Relaxed structures from a DFT study of gaseous EtCOOH; name: propionic acid

They can include metastable forms and fragments. An ion may have rearranged or come apart. Learned potentials proposed many of the starting structures.

The neutral form of the molecule with SMILES CCC(O)=O (3 C, 6 H and 2 O atoms, singlet), relaxed in ωB97X-D3(BJ):
11
pbc="F F F"
C -1.248 0.655 -0.465
C -0.332 -0.498 -0.083
C 1.035 -0.037 0.352
O 1.828 -1.078 0.695
O 1.417 1.103 0.402
H -0.823 1.232 -1.288
H -1.389 1.336 0.376
H -2.225 0.277 -0.774
H -0.19 -1.196 -0.914
H -0.75 -1.092 0.736
H 2.678 -0.702 0.963

The cation of the molecule with SMILES CCC(O)=O (3 C, 6 H and 2 O atoms, charge +1, doublet), relaxed in ωB97X-D3(BJ):
11
pbc="F F F"
C -1.313 -0.318 0.134
C -0.191 0.367 -0.653
C 1.094 0.308 0.146
O 1.572 -0.827 0.509
O 1.602 1.409 0.399
H -2.207 -0.278 -0.493
H -1.076 -1.36 0.347
H -1.533 0.209 1.064
H 0.072 -0.151 -1.585
H -0.422 1.407 -0.891
H 2.402 -0.766 1.021

The neutral form of the molecule with SMILES CCC([O])=O (3 C, 5 H and 2 O atoms, doublet), relaxed in ωB97X-D3(BJ):
10
pbc="F F F"
C -1.021 0.416 -0.47
C -0.105 -0.419 0.419
C 1.346 -0.128 0.196
O 2.282 -0.707 0.815
O 1.808 0.701 -0.609
H -0.819 0.229 -1.526
H -2.064 0.166 -0.271
H -0.882 1.482 -0.286
H -0.303 -0.247 1.481
H -0.242 -1.492 0.251

The cation of the molecule with SMILES CCC([O])=O (3 C, 5 H and 2 O atoms, charge +1, singlet), relaxed in ωB97X-D3(BJ):
10
pbc="F F F"
C -0.628 0.588 -0.113
C 0.03 -0.506 0.757
C 0.894 -1.278 -0.109
O 1.55 -1.886 -0.769
O 0.44 1.066 -0.895
H 0.163 1.791 -1.466
H -1.431 0.153 -0.716
H -1.045 1.34 0.562
H 0.697 -0.07 1.512
H -0.67 -1.199 1.236

The anion of the molecule with SMILES CCC([O])=O (3 C, 5 H and 2 O atoms, charge -1, singlet), relaxed in ωB97X-D3(BJ):
10
pbc="F F F"
C -1.023 0.406 -0.468
C -0.076 -0.405 0.409
C 1.439 -0.113 0.19
O 2.211 -0.797 0.903
O 1.727 0.76 -0.66
H -0.817 0.223 -1.525
H -2.074 0.158 -0.267
H -0.877 1.476 -0.302
H -0.287 -0.23 1.471
H -0.224 -1.479 0.249

The neutral form of the molecule with SMILES C[CH]C(=O)O (3 C, 5 H and 2 O atoms, doublet), relaxed in ωB97X-D3(BJ):
10
pbc="F F F"
C -1.466 -0.298 -0.021
C -0.188 0.337 -0.411
C 1.053 -0.002 0.252
O 1.17 -0.807 1.155
O 2.117 0.683 -0.242
H -2.201 0.459 0.277
H -1.315 -0.995 0.803
H -1.906 -0.836 -0.869
H -0.151 1.073 -1.206
H 2.887 0.386 0.262

The cation of the molecule with SMILES C[CH]C(=O)O (3 C, 5 H and 2 O atoms, charge +1, singlet), relaxed in ωB97X-D3(BJ):
10
pbc="F F F"
C -1.358 -0.203 0.375
C -0.242 -0.001 -0.578
C 1.121 0.122 -0.177
O 0.744 1.304 -0.273
O 2.184 -0.477 0.148
H -2.186 0.462 0.125
H -1.053 -0.069 1.413
H -1.704 -1.234 0.235
H -0.423 -0.033 -1.649
H 2.917 0.129 0.381

The anion of the molecule with SMILES C[CH]C(=O)O (3 C, 5 H and 2 O atoms, charge -1, singlet), relaxed in ωB97X-D3(BJ):
10
pbc="F F F"
C -1.408 -0.364 -0.358
C 0.09 -0.332 -0.457
C 0.846 0.383 0.437
O 0.508 1.092 1.423
O 2.252 0.317 0.218
H -1.819 -1.375 -0.196
H -1.917 0.035 -1.252
H -1.719 0.251 0.492
H 0.596 -0.881 -1.244
H 2.571 0.873 0.938
